Relaxed structures: Fm-3m Li2O(111) on Immm RbO(013)

9 cells of Li2O(111) on 2 of RbO(013), with [1-32] along [100]; the film is strained by +1.4% and −3.6% in the plane and +0.7% along its normal. The learned potential PET-MAD placed the film on the substrate, for up to three pairs of terminations. DFT then relaxed up to 6 Å on each side of the interface, with the rest of the substrate held and the rest of the film rigid, and the same atoms of each slab alone.

The interface (126 Li, 99 O and 36 Rb atoms), relaxed in r2SCAN+rVV10:
261
Lattice="-8.2801 0 0 -2.07 -9.5927 0 0 0 53.76" pbc="T T F"
Rb -6.247 -8.265 7.057
Rb -2.107 -8.265 7.057
O -8.314 -9.59 8.222
O -4.174 -9.59 8.222
O -8.314 -8.18 8.782
O -4.174 -8.18 8.782
Rb -6.226 -2.709 8.987
Rb -2.086 -2.709 8.987
Rb -6.239 -9.433 10.139
Rb -2.099 -9.433 10.139
O -8.297 -3.901 10.387
O -4.157 -3.901 10.387
O -8.298 -2.475 10.872
O -4.158 -2.475 10.872
Rb -8.286 -6.574 11.091
Rb -4.146 -6.574 11.091
Rb -6.223 -3.805 12.222
Rb -2.083 -3.805 12.222
O -6.215 -7.918 12.504
O -2.075 -7.918 12.504
O -6.21 -6.512 13.056
O -2.07 -6.512 13.056
Rb -8.28 -1.048 13.353
Rb -4.14 -1.048 13.353
Rb -8.28 -7.848 14.383
Rb -4.14 -7.848 14.383
O -6.21 -2.385 14.68
O -2.07 -2.385 14.68
O -6.21 -0.975 15.235
O -2.07 -0.975 15.235
Rb -6.21 -5.103 15.532
Rb -2.07 -5.103 15.532
Rb -8.28 -2.311 16.562
Rb -4.14 -2.311 16.562
O -8.28 -6.439 16.859
O -4.14 -6.439 16.859
O -8.28 -5.029 17.414
O -4.14 -5.029 17.414
Rb -8.28 -9.158 17.711
Rb -4.14 -9.158 17.711
Rb -6.21 -6.366 18.741
Rb -2.07 -6.366 18.741
O -8.28 -0.902 19.038
O -4.14 -0.902 19.038
O -6.21 -9.084 19.593
O -2.07 -9.084 19.593
Rb -8.28 -3.62 19.89
Rb -4.14 -3.62 19.89
Rb -6.21 -0.828 20.92
Rb -2.07 -0.828 20.92
O -6.21 -4.957 21.217
O -2.07 -4.957 21.217
O -6.209 -3.56 21.77
O -2.069 -3.56 21.77
Rb -6.202 -7.65 22.036
Rb -2.064 -7.649 22.035
Rb -8.277 -4.898 23.189
Rb -4.137 -4.896 23.188
O -8.273 -8.987 23.441
O -4.131 -8.987 23.447
O -8.273 -7.554 23.877
O -4.131 -7.554 23.881
Rb -6.198 -2.012 24.083
Rb -2.05 -2.01 24.077
Rb -6.204 -8.775 25.267
Rb -2.058 -8.777 25.267
O -8.265 -3.274 25.448
O -4.121 -3.266 25.445
O -4.137 -1.883 26.039
O -8.255 -1.897 26.055
Rb -6.193 -3.322 27.092
Rb -2.068 -3.272 27.085
Li -3.34 -0.702 29.508
Li -2.401 -9.239 29.55
Li -7.701 -8.159 29.579
Li -4.705 -7.091 29.562
Li -1.712 -6.04 29.585
Li -4.027 -3.888 29.634
Li -0.981 -2.781 29.649
Li -6.32 -1.705 29.614
Li -7.025 -4.985 29.652
O -5.941 -8.512 30.215
O -2.951 -7.449 30.215
O -8.243 -6.383 30.24
O -5.254 -5.311 30.22
O -2.257 -4.24 30.206
O -7.54 -3.183 30.239
O -4.572 -2.122 30.238
O -1.575 -1.054 30.235
O -8.929 -9.569 30.25
Li -4.181 -8.881 30.875
Li -9.473 -7.813 30.898
Li -6.471 -6.758 30.899
Li -3.487 -5.683 30.889
Li -8.793 -4.608 30.904
Li -5.794 -3.524 30.904
Li -2.804 -2.449 30.892
Li -8.081 -1.381 30.923
Li -5.077 -0.334 30.9
Li -8.942 -9.57 32.23
Li -5.955 -8.515 32.223
Li -2.976 -7.454 32.215
Li -8.264 -6.385 32.221
Li -5.275 -5.313 32.217
Li -2.291 -4.243 32.216
Li -7.575 -3.183 32.225
Li -4.585 -2.116 32.225
Li -1.597 -1.047 32.224
O -4.198 -8.869 32.886
O -9.49 -7.802 32.889
O -6.497 -6.738 32.885
O -3.51 -5.671 32.879
O -8.803 -4.605 32.884
O -5.811 -3.54 32.89
O -2.82 -2.474 32.887
O -8.109 -1.406 32.891
O -5.114 -0.34 32.891
Li -1.747 -6.028 33.548
Li -2.434 -9.225 33.552
Li -7.721 -8.158 33.554
Li -4.733 -7.093 33.55
Li -7.036 -4.963 33.551
Li -4.046 -3.897 33.552
Li -1.057 -2.83 33.552
Li -6.345 -1.764 33.554
Li -3.354 -0.699 33.555
Li -4.222 -8.87 34.872
Li -9.512 -7.804 34.872
Li -6.522 -6.738 34.872
Li -3.532 -5.672 34.872
Li -8.822 -4.606 34.872
Li -5.832 -3.541 34.872
Li -2.842 -2.475 34.872
Li -8.132 -1.409 34.872
Li -5.142 -0.343 34.872
O -2.454 -9.227 35.537
O -7.744 -8.161 35.537
O -4.754 -7.095 35.537
O -1.764 -6.029 35.537
O -7.054 -4.963 35.537
O -4.064 -3.897 35.537
O -1.074 -2.832 35.537
O -6.364 -1.766 35.537
O -3.374 -0.7 35.537
Li -8.967 -9.582 36.203
Li -5.977 -8.516 36.203
Li -2.987 -7.45 36.203
Li -8.277 -6.384 36.203
Li -5.287 -5.318 36.203
Li -2.297 -4.252 36.203
Li -7.587 -3.187 36.203
Li -4.597 -2.121 36.203
Li -1.607 -1.055 36.203
Li -2.458 -9.225 37.527
Li -7.748 -8.159 37.527
Li -4.758 -7.093 37.527
Li -1.768 -6.027 37.527
Li -7.059 -4.962 37.527
Li -4.068 -3.896 37.527
Li -1.078 -2.83 37.527
Li -6.368 -1.764 37.527
Li -3.378 -0.698 37.527
O -8.97 -9.582 38.191
O -5.98 -8.516 38.191
O -2.99 -7.45 38.191
O -8.28 -6.384 38.191
O -5.29 -5.319 38.191
O -2.3 -4.253 38.191
O -7.59 -3.187 38.191
O -4.601 -2.121 38.191
O -1.611 -1.055 38.191
Li -4.214 -8.871 38.858
Li -9.504 -7.805 38.858
Li -6.514 -6.739 38.858
Li -3.524 -5.673 38.858
Li -8.814 -4.608 38.858
Li -5.824 -3.542 38.858
Li -2.834 -2.476 38.858
Li -8.124 -1.41 38.858
Li -5.134 -0.344 38.858
Li -8.975 -9.58 40.181
Li -5.985 -8.514 40.181
Li -2.995 -7.449 40.181
Li -8.285 -6.383 40.181
Li -5.295 -5.317 40.181
Li -2.305 -4.251 40.181
Li -7.595 -3.185 40.181
Li -4.605 -2.119 40.181
Li -1.615 -1.054 40.181
O -4.217 -8.871 40.846
O -9.507 -7.806 40.846
O -6.517 -6.74 40.846
O -3.527 -5.674 40.846
O -8.817 -4.608 40.846
O -5.827 -3.542 40.846
O -2.837 -2.476 40.846
O -8.127 -1.41 40.846
O -5.137 -0.345 40.846
Li -2.45 -9.226 41.512
Li -7.74 -8.161 41.512
Li -4.75 -7.095 41.512
Li -1.76 -6.029 41.512
Li -7.05 -4.963 41.512
Li -4.06 -3.897 41.512
Li -1.07 -2.831 41.512
Li -6.36 -1.765 41.512
Li -3.37 -0.699 41.512
Li -4.233 -8.873 42.82
Li -9.523 -7.807 42.82
Li -6.533 -6.741 42.82
Li -3.543 -5.676 42.82
Li -8.833 -4.61 42.82
Li -5.843 -3.544 42.82
Li -2.853 -2.478 42.82
Li -8.143 -1.412 42.82
Li -5.153 -0.346 42.82
O -2.463 -9.229 43.47
O -7.753 -8.163 43.47
O -4.763 -7.097 43.47
O -1.773 -6.031 43.47
O -7.063 -4.965 43.47
O -4.073 -3.9 43.47
O -1.083 -2.834 43.47
O -6.373 -1.768 43.47
O -3.383 -0.702 43.47
Li -8.986 -9.587 44.136
Li -5.996 -8.521 44.136
Li -3.006 -7.455 44.136
Li -8.296 -6.389 44.136
Li -5.306 -5.323 44.136
Li -2.316 -4.257 44.136
Li -7.606 -3.192 44.136
Li -4.616 -2.126 44.136
Li -1.626 -1.06 44.136
Li -2.487 -9.229 45.449
Li -7.777 -8.163 45.449
Li -4.787 -7.097 45.449
Li -1.797 -6.031 45.449
Li -7.087 -4.965 45.449
Li -4.097 -3.899 45.449
Li -1.107 -2.833 45.449
Li -6.397 -1.768 45.449
Li -3.407 -0.702 45.449
O -9.004 -9.587 46.114
O -6.014 -8.521 46.114
O -3.024 -7.455 46.114
O -8.314 -6.389 46.114
O -5.324 -5.324 46.114
O -2.334 -4.258 46.114
O -7.624 -3.192 46.114
O -4.634 -2.126 46.114
O -1.644 -1.06 46.114
Li -4.262 -8.88 46.752
Li -9.552 -7.814 46.752
Li -6.562 -6.748 46.752
Li -3.572 -5.682 46.752
Li -8.862 -4.616 46.752
Li -5.872 -3.55 46.752
Li -2.882 -2.485 46.752
Li -8.172 -1.419 46.752
Li -5.182 -0.353 46.752

The strained slab of Fm-3m Li2O(111) alone (126 Li and 63 O atoms), relaxed in r2SCAN+rVV10:
189
Lattice="-8.2801 0 0 -2.07 -9.5927 0 0 0 30.24" pbc="T T F"
Li -2.403 -9.212 6.536
Li -7.692 -8.147 6.536
Li -4.702 -7.081 6.536
Li -1.713 -6.015 6.536
Li -7.002 -4.949 6.536
Li -4.013 -3.884 6.536
Li -1.022 -2.817 6.536
Li -6.312 -1.752 6.536
Li -3.322 -0.686 6.536
O -8.928 -9.571 7.172
O -5.938 -8.505 7.172
O -2.948 -7.44 7.172
O -8.238 -6.374 7.171
O -5.248 -5.308 7.172
O -2.258 -4.242 7.172
O -7.548 -3.176 7.172
O -4.558 -2.11 7.172
O -1.567 -1.044 7.172
Li -4.175 -8.863 7.842
Li -9.465 -7.796 7.841
Li -6.475 -6.73 7.841
Li -3.485 -5.664 7.842
Li -8.775 -4.599 7.841
Li -5.785 -3.532 7.842
Li -2.795 -2.467 7.841
Li -8.084 -1.4 7.841
Li -5.095 -0.335 7.842
Li -8.95 -9.572 9.16
Li -5.96 -8.506 9.16
Li -2.97 -7.44 9.16
Li -8.26 -6.374 9.16
Li -5.27 -5.308 9.16
Li -2.28 -4.243 9.16
Li -7.57 -3.177 9.16
Li -4.58 -2.111 9.16
Li -1.589 -1.046 9.16
O -4.196 -8.863 9.823
O -9.486 -7.797 9.823
O -6.496 -6.731 9.823
O -3.506 -5.665 9.823
O -8.796 -4.599 9.823
O -5.806 -3.533 9.823
O -2.815 -2.468 9.823
O -8.105 -1.402 9.823
O -5.115 -0.336 9.823
Li -2.431 -9.219 10.488
Li -7.721 -8.153 10.488
Li -4.731 -7.088 10.487
Li -1.741 -6.022 10.488
Li -7.031 -4.956 10.488
Li -4.041 -3.89 10.488
Li -1.051 -2.824 10.488
Li -6.341 -1.758 10.488
Li -3.351 -0.692 10.487
Li -4.217 -8.863 11.799
Li -9.507 -7.798 11.799
Li -6.517 -6.732 11.799
Li -3.527 -5.666 11.799
Li -8.817 -4.6 11.799
Li -5.827 -3.534 11.799
Li -2.837 -2.468 11.799
Li -8.127 -1.402 11.799
Li -5.137 -0.337 11.799
O -2.449 -9.22 12.464
O -7.739 -8.154 12.464
O -4.749 -7.089 12.464
O -1.759 -6.023 12.464
O -7.049 -4.957 12.464
O -4.059 -3.891 12.464
O -1.069 -2.825 12.464
O -6.359 -1.759 12.464
O -3.369 -0.693 12.464
Li -8.962 -9.575 13.13
Li -5.972 -8.509 13.13
Li -2.982 -7.444 13.13
Li -8.272 -6.378 13.13
Li -5.282 -5.312 13.13
Li -2.292 -4.246 13.13
Li -7.582 -3.18 13.13
Li -4.592 -2.114 13.13
Li -1.602 -1.048 13.13
Li -2.453 -9.219 14.454
Li -7.743 -8.153 14.454
Li -4.753 -7.087 14.454
Li -1.763 -6.021 14.454
Li -7.053 -4.955 14.454
Li -4.063 -3.889 14.454
Li -1.073 -2.824 14.454
Li -6.363 -1.758 14.454
Li -3.373 -0.692 14.454
O -8.965 -9.576 15.118
O -5.975 -8.51 15.118
O -2.985 -7.444 15.118
O -8.275 -6.378 15.118
O -5.285 -5.312 15.118
O -2.295 -4.246 15.118
O -7.585 -3.18 15.118
O -4.595 -2.115 15.118
O -1.605 -1.049 15.118
Li -4.208 -8.865 15.785
Li -9.498 -7.799 15.785
Li -6.508 -6.733 15.785
Li -3.518 -5.667 15.785
Li -8.809 -4.601 15.785
Li -5.819 -3.535 15.785
Li -2.828 -2.47 15.785
Li -8.118 -1.404 15.785
Li -5.128 -0.338 15.785
Li -8.97 -9.574 17.108
Li -5.98 -8.508 17.108
Li -2.99 -7.442 17.108
Li -8.28 -6.376 17.108
Li -5.29 -5.311 17.108
Li -2.3 -4.245 17.108
Li -7.59 -3.179 17.108
Li -4.6 -2.113 17.108
Li -1.61 -1.047 17.108
O -4.212 -8.865 17.773
O -9.502 -7.799 17.773
O -6.512 -6.733 17.773
O -3.522 -5.667 17.773
O -8.812 -4.602 17.773
O -5.822 -3.536 17.773
O -2.832 -2.47 17.773
O -8.122 -1.404 17.773
O -5.132 -0.338 17.773
Li -2.445 -9.22 18.439
Li -7.735 -8.154 18.439
Li -4.745 -7.088 18.439
Li -1.755 -6.022 18.439
Li -7.045 -4.956 18.439
Li -4.055 -3.891 18.439
Li -1.065 -2.825 18.439
Li -6.355 -1.759 18.439
Li -3.365 -0.693 18.439
Li -4.228 -8.867 19.747
Li -9.518 -7.801 19.747
Li -6.528 -6.735 19.747
Li -3.538 -5.669 19.747
Li -8.828 -4.603 19.747
Li -5.838 -3.538 19.747
Li -2.848 -2.472 19.747
Li -8.138 -1.406 19.747
Li -5.148 -0.34 19.747
O -2.458 -9.223 20.397
O -7.748 -8.157 20.397
O -4.758 -7.091 20.397
O -1.768 -6.025 20.397
O -7.058 -4.959 20.397
O -4.068 -3.893 20.397
O -1.077 -2.827 20.397
O -6.368 -1.761 20.397
O -3.378 -0.696 20.397
Li -8.981 -9.58 21.063
Li -5.991 -8.514 21.063
Li -3.001 -7.448 21.063
Li -8.291 -6.383 21.063
Li -5.301 -5.317 21.063
Li -2.311 -4.251 21.063
Li -7.601 -3.185 21.063
Li -4.611 -2.119 21.063
Li -1.621 -1.053 21.063
Li -2.481 -9.222 22.377
Li -7.771 -8.156 22.377
Li -4.781 -7.09 22.377
Li -1.791 -6.025 22.377
Li -7.081 -4.959 22.377
Li -4.091 -3.893 22.377
Li -1.101 -2.827 22.377
Li -6.391 -1.761 22.377
Li -3.401 -0.695 22.377
O -8.998 -9.581 23.041
O -6.008 -8.515 23.041
O -3.018 -7.449 23.041
O -8.308 -6.383 23.041
O -5.319 -5.317 23.041
O -2.329 -4.251 23.041
O -7.618 -3.186 23.041
O -4.628 -2.12 23.041
O -1.639 -1.054 23.041
Li -4.257 -8.873 23.679
Li -9.547 -7.807 23.679
Li -6.557 -6.742 23.679
Li -3.567 -5.676 23.679
Li -8.857 -4.61 23.679
Li -5.867 -3.544 23.679
Li -2.877 -2.478 23.679
Li -8.167 -1.412 23.679
Li -5.177 -0.346 23.679
